Relaxed structures from a DFT study of these cases:
- an O vacancy near the interface of amorphous Al2O3 on bixbyite In2O3(001)
- an O vacancy with added F near the interface of amorphous Al2O3 on bixbyite In2O3(001)

They can include metastable forms and reference structures, such as a clean host or a free molecule. Learned potentials proposed many of the starting structures, and made any amorphous part.

A periodic cell (Al44In48O137, charge +1, net moment 1 μB), relaxed in r2SCAN:
229
Lattice="10.1571 0 0 0 10.1571 0 0 0 26.5713" pbc="T T T"
O 6.502 4.058 0.117
O 1.97 4.538 0.276
O 3.888 9.493 0.347
In 2.687 7.79 0.952
In 7.884 2.716 1.114
In 0.091 4.984 1.08
In 7.609 7.776 1.143
In 0.221 9.85 1.063
In 5.299 0.592 1.247
In 2.714 2.806 1.237
In 5.355 5.453 1.258
O 9.323 1.261 2.09
O 1.208 6.457 2.14
O 6.317 9.117 2.136
O 4.212 4.052 2.231
O 4.015 6.812 2.338
O 1.729 9.188 2.411
O 3.673 1.357 2.547
O 8.75 4.153 2.48
O 6.802 6.358 2.526
O 9.083 8.678 2.467
O 6.515 1.761 2.623
O 1.382 3.652 2.685
In 7.836 0.141 3.318
In 2.666 5.264 3.311
In 0.491 7.782 3.646
In 9.987 2.689 3.675
In 5.529 7.777 3.666
In 4.928 2.696 3.76
In 2.675 0.172 3.986
In 7.803 5.242 4.055
O 1.36 1.72 4.833
O 6.454 3.696 4.827
O 9.12 6.825 4.8
O 4.017 8.742 4.761
O 8.755 1.283 4.867
O 3.668 4.159 4.91
O 1.744 6.373 4.882
O 6.805 9.208 4.855
O 6.33 6.456 5.24
O 1.265 9.125 5.21
O 4.111 1.352 5.28
O 9.22 4.046 5.258
In 0.167 0.511 6.214
In 2.698 2.722 6.218
In 7.791 2.708 6.218
In 5.233 4.915 6.235
In 0.175 5.599 6.21
In 2.688 7.793 6.208
In 7.769 7.793 6.202
In 5.243 9.98 6.2
O 6.352 1.373 7.181
O 1.28 4.064 7.208
O 4.114 6.453 7.207
O 9.201 9.133 7.174
O 3.658 9.22 7.549
O 1.732 1.296 7.584
O 9.127 1.742 7.641
O 6.812 4.133 7.555
O 8.752 6.375 7.55
O 1.361 6.832 7.649
O 6.428 8.764 7.627
O 4.036 3.677 7.679
In 7.772 0.177 8.389
In 2.696 5.258 8.426
In 4.879 7.811 8.741
In 9.976 7.801 8.74
In 0.515 2.715 8.751
In 5.587 2.706 8.759
In 2.693 0.18 9.1
In 7.797 5.245 9.071
O 6.434 6.826 9.821
O 6.808 1.278 9.947
O 4.033 1.746 9.936
O 9.137 3.672 9.871
O 1.344 8.774 9.899
O 8.748 9.229 9.931
O 1.734 4.146 9.987
O 3.643 6.399 9.98
O 6.391 4.056 10.298
O 9.225 6.444 10.32
O 4.104 9.162 10.327
O 1.265 1.379 10.361
In 5.259 5.596 11.222
In 7.772 7.793 11.229
In 5.216 0.538 11.31
In 2.69 2.7 11.331
In 7.806 2.708 11.268
In 0.161 4.892 11.294
In 2.69 7.842 11.302
In 0.134 10.011 11.301
O 4.149 4.065 12.168
O 6.313 9.116 12.215
O 9.191 1.372 12.383
O 1.247 6.448 12.36
O 6.44 1.805 12.644
O 8.779 4.115 12.636
O 6.85 6.321 12.556
O 4.045 6.913 12.713
O 9.095 8.778 12.651
O 1.693 9.207 12.687
O 1.381 3.662 12.758
O 3.641 1.325 12.855
In 7.681 0.122 13.427
In 2.74 5.289 13.392
In 4.943 2.787 13.817
In 5.662 7.638 13.791
In 0.402 7.759 13.818
In 10.012 2.733 13.901
In 7.906 5.287 14.154
In 2.578 0.101 14.296
O 3.827 4.264 14.82
O 8.857 7.039 14.843
O 6.821 8.971 14.914
O 1.056 1.423 15.099
O 6.712 3.574 15.077
O 8.656 1.091 15.195
O 5.77 1.271 15.208
O 6.127 6.142 15.241
O 9.328 4.144 15.341
O 2.179 6.335 15.259
O 1.129 8.921 15.462
Al 7.258 2.011 15.782
Al 7.928 8.088 15.956
Al 10.127 0.174 16.104
Al 4.771 0.311 16.209
Al 6.024 4.738 16.262
Al 3.053 4.936 16.296
O 3.301 1.185 16.354
O 1.581 3.892 16.398
Al 0.023 4.763 16.739
Al 1.649 7.277 16.711
Al 1.853 2.128 16.763
O 9.105 9.06 16.905
O 4.622 4.097 17.131
O 0.078 6.496 17.175
O 7.459 4.869 17.394
O 7.033 7.599 17.376
O 0.59 1.088 17.547
O 7.281 2.056 17.548
O 5.566 9.885 17.599
O 2.824 6.11 17.662
O 1.431 8.493 18.042
O 9.747 3.928 18.326
Al 7.982 3.457 18.432
Al 7.581 6.311 18.414
Al 9.828 8.155 18.373
O 2.417 2.808 18.471
Al 4.148 3.214 18.58
Al 5.837 8.276 18.62
Al 6.502 0.819 18.746
O 4.116 8.002 18.973
Al 0.733 0.72 19.294
O 4.98 1.802 19.36
Al 1.074 3.611 19.386
Al 3.321 6.213 19.428
O 6.198 6.594 19.411
Al 2.576 8.724 19.373
O 8.892 6.957 19.452
O 6.798 9.409 19.617
O 9.71 9.552 19.609
O 6.909 3.917 19.723
O 4.268 4.569 19.679
O 2.435 0.281 19.764
O 7.7 1.46 20.029
O 0.29 2.208 20.19
O 1.859 4.911 20.261
O 2.094 7.341 20.326
Al 5.936 5.33 20.618
Al 8.221 9.847 20.681
Al 3.929 1.023 20.782
Al 6.501 2.586 20.936
O 4.289 6.28 21.224
Al 8.569 6.795 21.271
Al 3.705 4.25 21.45
O 3.103 2.493 21.515
Al 9.287 2.287 21.606
O 5.542 1.241 21.732
O 7.312 5.686 21.739
Al 1.659 6.183 21.67
O 5.456 3.957 21.804
O 7.897 8.383 21.807
O 3.736 9.514 21.771
O 9.17 0.551 22.024
O 10.05 6.131 22.021
O 7.774 2.968 22.111
Al 3.993 7.738 22.209
O 0.165 3.411 22.529
O 2.505 4.694 22.703
Al 1.843 2.873 22.837
O 1.494 0.99 22.941
O 2.406 7.371 22.879
Al 6.947 4.252 23.103
Al 2.936 0.013 23.208
Al 0.011 0.09 23.41
Al 9.958 4.973 23.427
Al 6.949 8.309 23.359
Al 5.738 1.203 23.483
O 5.224 7.763 23.498
O 0.116 8.586 23.957
O 6.912 10.041 23.982
O 4.114 0.942 24.12
O 6.173 2.749 24.164
O 8.434 4.681 24.185
O 6.128 5.415 24.171
O 7.957 7.386 24.444
O 1.683 3.163 24.614
O 0.866 5.888 24.573
Al 1.763 7.728 24.558
O 2.499 9.377 24.666
O 9.504 1.078 24.784
Al 4.839 6.383 24.899
Al 2.342 4.89 25.164
O 4.123 4.609 25.314
Al 7.49 5.806 25.281
Al 7.936 0.376 25.38
Al 9.454 7.789 25.401
O 3.145 6.834 25.459
Al 0.484 2.27 25.582
Al 5.284 3.293 25.581
Al 3.241 0.496 25.756
O 6.03 6.758 26.295
O 0.886 8.091 26.328
O 8.619 9.169 26.309
O 4.235 2.03 26.434
O 1.606 1.189 26.536
O 6.952 1.2 26.517
O 9.604 3.249 26.559
O 8.8 6.358 26.551

A periodic cell (Al44In48O137, charge +2), relaxed in r2SCAN:
229
Lattice="10.1571 0 0 0 10.1571 0 0 0 26.5713" pbc="T T T"
O 6.532 4.061 0.106
O 1.993 4.535 0.285
O 3.906 9.482 0.344
In 2.703 7.784 0.954
In 7.902 2.711 1.11
In 0.11 4.978 1.081
In 7.626 7.77 1.144
In 0.236 9.845 1.063
In 5.315 0.584 1.244
In 2.729 2.798 1.237
In 5.37 5.444 1.257
O 9.337 1.257 2.086
O 1.224 6.454 2.138
O 6.333 9.112 2.132
O 4.229 4.043 2.227
O 4.03 6.804 2.336
O 1.743 9.183 2.408
O 3.689 1.349 2.542
O 8.764 4.149 2.476
O 6.814 6.353 2.523
O 9.097 8.676 2.465
O 6.53 1.758 2.617
O 1.398 3.646 2.684
In 7.848 0.137 3.31
In 2.68 5.26 3.302
In 0.503 7.778 3.639
In 9.998 2.687 3.666
In 5.538 7.774 3.656
In 4.942 2.689 3.753
In 2.684 0.17 3.978
In 7.813 5.237 4.046
O 1.368 1.716 4.827
O 6.462 3.695 4.821
O 9.129 6.822 4.792
O 4.027 8.74 4.754
O 6.812 9.208 4.849
O 8.763 1.281 4.862
O 3.678 4.157 4.905
O 1.756 6.369 4.875
O 6.336 6.454 5.234
O 1.273 9.123 5.205
O 4.118 1.352 5.275
O 9.228 4.042 5.253
In 0.175 0.51 6.199
In 2.703 2.722 6.203
In 7.798 2.707 6.202
In 5.239 4.914 6.221
In 0.183 5.597 6.19
In 2.696 7.793 6.192
In 7.774 7.791 6.183
In 5.248 9.978 6.182
O 6.353 1.373 7.173
O 1.285 4.066 7.198
O 4.122 6.452 7.203
O 9.204 9.134 7.156
O 6.815 4.128 7.547
O 8.759 6.374 7.539
O 3.662 9.222 7.542
O 1.734 1.302 7.58
O 9.128 1.743 7.635
O 1.37 6.832 7.635
O 6.434 8.763 7.617
O 4.036 3.676 7.677
In 7.773 0.18 8.358
In 2.7 5.264 8.403
In 0.512 2.725 8.729
In 5.588 2.705 8.736
In 4.881 7.814 8.719
In 9.982 7.803 8.705
In 7.803 5.24 9.049
In 2.693 0.185 9.083
O 6.43 6.817 9.803
O 6.811 1.272 9.939
O 4.037 1.753 9.95
O 9.141 3.679 9.869
O 1.341 8.777 9.875
O 8.741 9.233 9.903
O 1.733 4.17 9.974
O 3.638 6.403 9.983
O 6.386 4.048 10.288
O 9.234 6.455 10.303
O 4.104 9.163 10.316
O 1.266 1.397 10.354
In 7.797 2.707 11.244
In 5.252 5.59 11.19
In 7.769 7.791 11.185
In 0.114 10.021 11.243
In 5.227 0.527 11.276
In 2.688 2.736 11.297
In 0.167 4.921 11.272
In 2.687 7.848 11.285
O 4.144 4.085 12.174
O 6.306 9.102 12.199
O 9.184 1.38 12.378
O 1.239 6.471 12.408
O 6.857 6.303 12.524
O 6.426 1.785 12.647
O 8.753 4.146 12.608
O 9.077 8.784 12.61
O 1.691 9.24 12.618
O 1.379 3.69 12.737
O 4.031 6.936 12.739
O 3.614 1.336 12.89
In 7.68 0.102 13.4
In 2.735 5.314 13.421
In 5.704 7.596 13.75
In 4.946 2.807 13.786
In 9.952 2.817 13.841
In 0.368 7.816 13.814
In 7.899 5.309 14.146
In 2.287 0.351 14.167
O 3.773 4.202 14.824
O 8.833 7.069 14.846
O 6.766 8.965 14.905
O 0.929 1.628 15.137
O 6.706 3.554 15.067
O 8.576 1.055 15.192
O 6.108 6.103 15.234
O 5.681 1.289 15.253
O 9.3 4.173 15.33
O 0.992 9.187 15.272
O 2.282 6.377 15.355
Al 7.214 1.994 15.779
Al 7.893 8.106 15.959
Al 10.026 0.229 16.1
O 3.132 1.004 16.213
Al 6.056 4.712 16.278
Al 3.088 4.878 16.323
Al 4.735 0.501 16.402
O 1.567 3.914 16.429
Al 1.792 2.137 16.761
Al 10.137 4.718 16.755
Al 1.71 7.062 16.896
O 9.085 9.054 16.916
O 4.649 4.028 17.129
O 0.074 6.438 17.196
O 7.479 4.84 17.409
O 7.013 7.574 17.374
O 7.257 2.03 17.546
O 0.555 1.084 17.557
O 5.546 9.871 17.639
O 2.865 5.976 17.762
O 1.455 8.439 17.998
O 9.746 3.878 18.339
O 2.436 2.774 18.448
Al 7.596 6.296 18.418
Al 9.828 8.163 18.364
Al 7.982 3.41 18.46
Al 4.16 3.209 18.619
Al 5.844 8.239 18.649
Al 6.521 0.798 18.782
O 4.119 7.971 18.97
Al 0.743 0.717 19.305
O 4.963 1.756 19.33
Al 1.094 3.596 19.395
O 6.21 6.565 19.417
O 8.903 6.958 19.447
Al 2.578 8.694 19.371
Al 3.358 6.182 19.506
O 6.827 9.382 19.619
O 9.739 9.536 19.608
O 2.443 0.254 19.741
O 6.904 3.89 19.734
O 4.295 4.54 19.722
O 7.718 1.452 20.019
O 0.32 2.198 20.209
O 1.877 4.885 20.278
O 2.095 7.317 20.327
Al 5.966 5.312 20.643
Al 8.25 9.826 20.695
Al 3.946 0.996 20.787
Al 6.545 2.577 20.97
O 4.315 6.281 21.232
Al 8.597 6.784 21.279
O 3.129 2.467 21.521
Al 3.744 4.209 21.491
Al 9.338 2.278 21.644
O 5.571 1.229 21.723
O 7.346 5.669 21.739
Al 1.676 6.162 21.691
O 5.493 3.942 21.832
O 7.921 8.369 21.811
O 3.749 9.505 21.765
O 9.196 0.538 22.024
O 10.07 6.114 22.029
O 7.818 2.957 22.124
Al 4.016 7.732 22.229
O 0.202 3.409 22.551
O 2.544 4.675 22.718
O 1.508 0.98 22.938
Al 1.873 2.858 22.86
O 2.426 7.359 22.881
Al 6.976 4.234 23.129
Al 2.95 0.004 23.209
Al 0.032 0.072 23.42
Al 9.974 4.967 23.447
Al 6.974 8.296 23.37
Al 5.757 1.187 23.487
O 5.248 7.76 23.504
O 0.133 8.568 23.956
O 6.936 10.032 23.979
O 4.13 0.934 24.111
O 6.195 2.735 24.164
O 8.453 4.665 24.202
O 6.15 5.411 24.17
O 7.98 7.368 24.448
O 1.719 3.146 24.631
O 0.893 5.874 24.575
Al 1.78 7.716 24.566
O 2.515 9.367 24.664
O 9.524 1.071 24.782
Al 4.862 6.371 24.909
Al 2.37 4.883 25.177
O 4.151 4.599 25.324
Al 7.505 5.791 25.299
Al 7.956 0.371 25.382
Al 9.471 7.779 25.408
O 3.165 6.821 25.456
Al 0.505 2.26 25.59
Al 5.308 3.278 25.587
Al 3.257 0.487 25.758
O 6.05 6.752 26.298
O 0.906 8.081 26.325
O 8.637 9.164 26.308
O 4.253 2.019 26.431
O 1.623 1.175 26.539
O 6.966 1.2 26.51
O 9.626 3.243 26.558
O 8.82 6.351 26.557

A periodic cell (Al44In48O137, charge +2), relaxed in r2SCAN:
229
Lattice="10.1571 0 0 0 10.1571 0 0 0 26.5713" pbc="T T T"
O 6.513 4.042 0.114
O 1.979 4.522 0.276
O 3.894 9.472 0.349
In 2.694 7.773 0.946
In 7.889 2.699 1.109
In 0.098 4.967 1.076
In 7.612 7.761 1.137
In 0.225 9.835 1.057
In 5.304 0.578 1.243
In 2.716 2.79 1.231
In 5.36 5.436 1.258
O 9.328 1.247 2.089
O 1.21 6.446 2.136
O 6.322 9.105 2.131
O 4.212 4.04 2.225
O 4.017 6.799 2.337
O 1.73 9.176 2.406
O 3.675 1.346 2.542
O 8.749 4.143 2.476
O 6.8 6.351 2.522
O 9.082 8.669 2.462
O 6.516 1.753 2.619
O 1.385 3.641 2.681
In 7.838 0.134 3.306
In 2.663 5.258 3.298
In 0.49 7.776 3.632
In 4.928 2.689 3.748
In 9.981 2.687 3.662
In 5.519 7.776 3.651
In 2.664 0.172 3.973
In 7.8 5.241 4.042
O 1.351 1.721 4.825
O 6.445 3.702 4.818
O 9.111 6.83 4.793
O 4.011 8.746 4.755
O 6.794 9.217 4.847
O 8.744 1.286 4.864
O 3.663 4.163 4.902
O 1.741 6.373 4.875
O 6.321 6.463 5.232
O 1.252 9.129 5.204
O 4.1 1.359 5.275
O 9.213 4.05 5.253
In 0.156 0.52 6.198
In 2.686 2.732 6.196
In 7.781 2.718 6.198
In 5.22 4.926 6.213
In 0.163 5.61 6.187
In 2.674 7.803 6.189
In 7.755 7.805 6.178
In 5.231 9.988 6.177
O 6.334 1.387 7.172
O 1.268 4.08 7.192
O 4.103 6.467 7.201
O 9.181 9.151 7.162
O 6.797 4.146 7.542
O 8.737 6.394 7.54
O 3.641 9.236 7.544
O 1.712 1.318 7.575
O 9.108 1.758 7.64
O 1.344 6.849 7.636
O 6.413 8.777 7.616
O 4.016 3.693 7.672
In 7.747 0.198 8.36
In 2.679 5.28 8.394
In 0.493 2.748 8.721
In 5.57 2.72 8.727
In 4.853 7.835 8.716
In 9.954 7.823 8.707
In 7.77 5.278 9.042
In 2.68 0.206 9.076
O 6.398 6.858 9.82
O 4.02 1.768 9.927
O 9.122 3.722 9.852
O 1.316 8.805 9.868
O 8.708 9.256 9.914
O 6.791 1.29 9.951
O 1.711 4.196 9.971
O 3.6 6.428 9.977
O 1.254 1.426 10.342
O 6.359 4.085 10.269
O 9.195 6.496 10.317
O 4.093 9.176 10.335
In 7.782 2.77 11.225
In 5.21 5.608 11.183
In 7.725 7.827 11.207
In 0.097 10.064 11.226
In 5.19 0.555 11.291
In 2.685 2.756 11.286
In 0.145 4.953 11.265
In 2.64 7.864 11.282
O 4.128 4.1 12.173
O 6.277 9.15 12.338
O 9.191 1.456 12.359
O 6.801 6.335 12.528
O 1.164 6.495 12.451
O 6.415 1.853 12.611
O 8.745 4.192 12.611
O 9.021 8.877 12.6
O 1.64 9.25 12.609
O 1.379 3.716 12.716
O 3.969 6.94 12.721
O 3.62 1.327 12.842
In 7.673 0.237 13.349
In 2.704 5.321 13.434
In 4.928 2.801 13.803
In 9.997 2.85 13.839
In 5.614 7.574 13.775
In 0.248 7.848 13.806
In 2.335 0.271 14.168
In 7.872 5.348 14.151
O 3.749 4.168 14.81
O 8.55 7.284 14.769
O 0.962 1.569 15.109
O 6.764 3.608 15.069
O 8.547 1.002 15.178
O 5.743 1.369 15.227
O 6.058 6.106 15.243
O 6.176 8.993 15.223
O 9.356 4.248 15.283
O 0.951 9.108 15.283
O 2.318 6.338 15.358
Al 7.24 2.047 15.791
Al 7.667 8.203 16.017
Al 5.002 0.086 16.094
Al 10.024 0.179 16.091
O 3.301 0.731 16.053
Al 6.074 4.725 16.294
Al 3.096 4.845 16.326
O 1.603 3.824 16.419
Al 1.918 2.009 16.709
Al 0.037 4.686 16.746
Al 1.703 7.054 16.868
O 8.984 9.069 16.915
O 4.667 4.035 17.116
O 0.06 6.428 17.108
O 7.49 4.846 17.424
O 6.945 7.55 17.437
O 0.635 1.01 17.52
O 7.313 2.046 17.549
O 5.561 9.902 17.676
O 2.825 5.941 17.762
O 1.422 8.41 17.993
O 9.784 3.859 18.32
Al 9.793 8.147 18.338
O 2.511 2.69 18.406
Al 8.015 3.415 18.479
Al 7.564 6.279 18.462
Al 4.219 3.182 18.601
Al 5.822 8.26 18.705
Al 6.531 0.806 18.773
O 4.101 7.933 18.961
Al 0.76 0.673 19.286
O 5.033 1.789 19.398
Al 1.147 3.535 19.351
O 8.909 6.931 19.435
Al 2.562 8.656 19.36
Al 3.343 6.144 19.496
O 6.216 6.587 19.497
O 9.727 9.518 19.587
O 2.454 0.214 19.741
O 6.934 3.906 19.745
O 4.314 4.524 19.699
O 6.812 9.4 19.664
O 7.752 1.462 20.016
O 0.342 2.162 20.173
O 1.909 4.827 20.259
O 2.077 7.276 20.315
Al 5.96 5.299 20.673
Al 8.254 9.81 20.699
Al 3.962 0.971 20.796
Al 6.519 2.556 20.954
O 4.286 6.244 21.24
Al 8.596 6.757 21.28
O 3.124 2.438 21.514
Al 3.724 4.186 21.466
Al 9.311 2.256 21.59
O 5.577 1.197 21.741
Al 1.677 6.13 21.686
O 5.476 3.917 21.829
O 7.344 5.649 21.77
O 7.933 8.345 21.812
O 3.752 9.478 21.773
O 9.201 0.52 22.014
O 10.071 6.079 22.015
O 7.799 2.929 22.119
Al 4.007 7.705 22.231
O 0.184 3.376 22.515
O 2.523 4.648 22.704
Al 1.853 2.831 22.843
O 1.508 0.958 22.942
O 2.415 7.337 22.877
Al 6.976 4.201 23.134
Al 2.949 10.14 23.211
Al 0.026 0.06 23.416
Al 9.972 4.93 23.433
Al 6.975 8.27 23.364
Al 5.758 1.163 23.496
O 5.248 7.725 23.498
O 0.126 8.555 23.955
O 6.933 10.003 23.984
O 4.127 0.914 24.118
O 6.196 2.71 24.174
O 8.456 4.635 24.205
O 6.148 5.375 24.182
O 7.976 7.342 24.447
O 1.685 3.138 24.614
O 0.879 5.859 24.567
Al 1.772 7.698 24.559
O 2.512 9.346 24.665
O 9.514 1.052 24.781
Al 4.856 6.347 24.904
Al 2.353 4.866 25.165
O 4.132 4.578 25.308
Al 7.506 5.768 25.296
Al 7.949 0.35 25.382
Al 9.467 7.758 25.403
O 3.159 6.805 25.453
Al 0.488 2.246 25.585
Al 5.295 3.268 25.581
Al 3.248 0.472 25.757
O 6.041 6.736 26.296
O 0.898 8.064 26.324
O 8.632 9.143 26.306
O 4.242 2.008 26.431
O 1.613 1.165 26.533
O 6.963 1.175 26.517
O 9.615 3.226 26.564
O 8.812 6.333 26.56

A periodic cell (Al44In48O137, charge +2), relaxed in HSE06:
229
Lattice="10.1571 0 0 0 10.1571 0 0 0 26.5713" pbc="T T T"
O 9.605 3.221 0
O 6.472 4.002 0.161
O 1.967 4.494 0.268
O 3.889 9.483 0.363
In 2.699 7.78 0.95
In 7.887 2.692 1.114
In 0.102 4.955 1.08
In 7.628 7.762 1.146
In 0.228 9.839 1.07
In 5.308 0.575 1.245
In 2.726 2.79 1.24
In 5.374 5.436 1.272
O 9.329 1.246 2.099
O 1.211 6.437 2.138
O 6.331 9.101 2.13
O 4.207 4.05 2.236
O 4.023 6.8 2.334
O 1.73 9.175 2.412
O 3.682 1.35 2.549
O 8.755 4.139 2.478
O 6.809 6.355 2.526
O 9.089 8.674 2.471
O 6.513 1.74 2.625
O 1.392 3.638 2.685
In 7.841 0.138 3.31
In 2.665 5.257 3.3
In 0.497 7.774 3.631
In 4.933 2.694 3.748
In 9.989 2.688 3.663
In 5.528 7.781 3.65
In 2.672 0.174 3.975
In 7.809 5.242 4.043
O 1.36 1.721 4.827
O 6.451 3.707 4.815
O 9.121 6.829 4.794
O 4.022 8.752 4.755
O 6.8 9.218 4.846
O 8.755 1.293 4.862
O 3.672 4.165 4.905
O 1.748 6.379 4.872
O 6.33 6.467 5.228
O 1.264 9.133 5.201
O 4.109 1.363 5.274
O 9.219 4.056 5.25
In 0.166 0.525 6.194
In 2.696 2.736 6.195
In 7.79 2.724 6.194
In 5.227 4.932 6.208
In 0.172 5.614 6.184
In 2.683 7.809 6.184
In 7.763 7.81 6.173
In 5.241 9.994 6.173
O 6.347 1.393 7.17
O 1.281 4.088 7.189
O 4.109 6.473 7.199
O 9.188 9.159 7.156
O 6.805 4.152 7.535
O 8.749 6.405 7.536
O 3.653 9.24 7.541
O 1.721 1.326 7.573
O 9.119 1.764 7.632
O 1.351 6.853 7.627
O 6.421 8.788 7.608
O 4.027 3.703 7.668
In 7.758 0.207 8.351
In 2.689 5.289 8.387
In 5.581 2.73 8.718
In 0.501 2.758 8.713
In 4.863 7.843 8.707
In 9.966 7.833 8.696
In 7.78 5.288 9.031
In 2.693 0.216 9.068
O 9.133 3.738 9.844
O 6.407 6.866 9.81
O 6.803 1.306 9.941
O 4.032 1.776 9.921
O 1.331 8.815 9.856
O 8.722 9.266 9.898
O 1.716 4.209 9.961
O 3.614 6.442 9.972
O 1.269 1.439 10.328
O 6.37 4.099 10.254
O 9.205 6.508 10.304
O 4.106 9.19 10.325
In 7.788 2.791 11.213
In 5.22 5.616 11.172
In 7.734 7.838 11.189
In 0.114 10.076 11.203
In 5.203 0.566 11.28
In 2.698 2.775 11.272
In 0.156 4.972 11.254
In 2.659 7.881 11.276
O 4.137 4.115 12.165
O 9.206 1.478 12.342
O 6.3 9.169 12.332
O 6.806 6.35 12.511
O 1.175 6.507 12.457
O 6.422 1.865 12.595
O 8.757 4.211 12.596
O 9.032 8.897 12.565
O 1.651 9.268 12.585
O 1.392 3.739 12.699
O 3.977 6.954 12.72
O 3.619 1.343 12.83
In 7.7 0.261 13.311
In 2.72 5.335 13.435
In 4.928 2.793 13.794
In 10.017 2.874 13.815
In 5.631 7.574 13.762
In 0.237 7.868 13.777
In 2.324 0.286 14.149
In 7.878 5.35 14.142
O 8.542 7.298 14.737
O 3.763 4.169 14.799
O 0.95 1.577 15.09
O 6.772 3.588 15.066
O 8.526 0.973 15.167
O 5.731 1.357 15.218
O 6.087 6.087 15.22
O 6.141 8.965 15.233
O 0.933 9.129 15.235
O 9.364 4.249 15.259
O 2.338 6.319 15.374
Al 7.229 2.024 15.788
O 3.292 0.718 16.026
Al 7.658 8.193 16.004
Al 4.995 0.073 16.088
Al 10.015 0.168 16.072
Al 6.079 4.71 16.279
Al 3.102 4.826 16.321
O 1.608 3.808 16.407
Al 1.914 1.994 16.694
Al 0.038 4.666 16.731
Al 1.707 7.006 16.887
O 8.986 9.05 16.899
O 4.671 4.025 17.11
O 0.061 6.4 17.096
O 7.485 4.839 17.42
O 6.945 7.542 17.43
O 0.638 0.99 17.501
O 7.312 2.034 17.546
O 5.554 9.902 17.673
O 2.828 5.908 17.772
O 1.42 8.38 17.985
O 9.782 3.841 18.303
Al 9.788 8.146 18.326
O 2.511 2.677 18.392
Al 8.011 3.41 18.466
Al 7.562 6.273 18.455
Al 4.216 3.175 18.596
Al 5.822 8.254 18.697
Al 6.523 0.802 18.775
O 4.101 7.921 18.952
Al 0.763 0.665 19.271
Al 1.149 3.526 19.338
O 5.027 1.784 19.399
O 8.908 6.93 19.424
Al 2.562 8.64 19.351
Al 3.349 6.132 19.499
O 6.218 6.58 19.491
O 9.726 9.515 19.571
O 2.451 0.196 19.735
O 6.942 3.895 19.743
O 4.321 4.514 19.697
O 6.813 9.394 19.654
O 7.745 1.45 20.023
O 0.338 2.153 20.156
O 1.914 4.815 20.248
O 2.089 7.266 20.315
Al 5.964 5.29 20.668
Al 8.257 9.806 20.688
Al 3.96 0.968 20.799
Al 6.517 2.553 20.955
O 4.285 6.235 21.234
Al 8.598 6.753 21.272
O 3.12 2.431 21.511
Al 3.723 4.177 21.456
Al 9.306 2.246 21.578
O 5.569 1.199 21.744
Al 1.687 6.119 21.683
O 5.477 3.916 21.826
O 7.348 5.644 21.761
O 7.934 8.342 21.804
O 3.751 9.477 21.777
O 9.211 0.512 22.005
O 10.077 6.077 22.004
O 7.797 2.92 22.121
Al 4.007 7.698 22.228
O 0.179 3.371 22.496
O 2.518 4.639 22.688
Al 1.845 2.829 22.832
O 1.513 0.957 22.949
O 2.422 7.328 22.878
Al 6.983 4.2 23.134
Al 2.956 10.142 23.216
Al 0.03 0.064 23.417
Al 9.987 4.928 23.422
Al 6.974 8.28 23.356
Al 5.756 1.171 23.498
O 5.256 7.717 23.487
O 0.14 8.563 23.963
O 6.932 10.009 23.984
O 4.13 0.915 24.125
O 6.195 2.714 24.182
O 8.467 4.657 24.194
O 6.16 5.374 24.189
O 7.984 7.374 24.446
O 1.665 3.143 24.601
O 0.894 5.857 24.557
Al 1.784 7.694 24.561
O 2.526 9.342 24.667
O 9.513 1.053 24.781
Al 4.859 6.333 24.91
Al 2.348 4.857 25.164
O 4.126 4.575 25.287
Al 7.523 5.806 25.271
Al 7.951 0.349 25.384
Al 9.479 7.778 25.409
O 3.167 6.804 25.467
Al 0.486 2.25 25.588
Al 5.287 3.266 25.587
Al 3.246 0.474 25.762
O 6.052 6.717 26.299
O 0.909 8.071 26.331
O 8.644 9.151 26.319
O 4.234 2.005 26.436
O 1.607 1.168 26.537
O 6.968 1.163 26.527
O 8.818 6.347 26.554
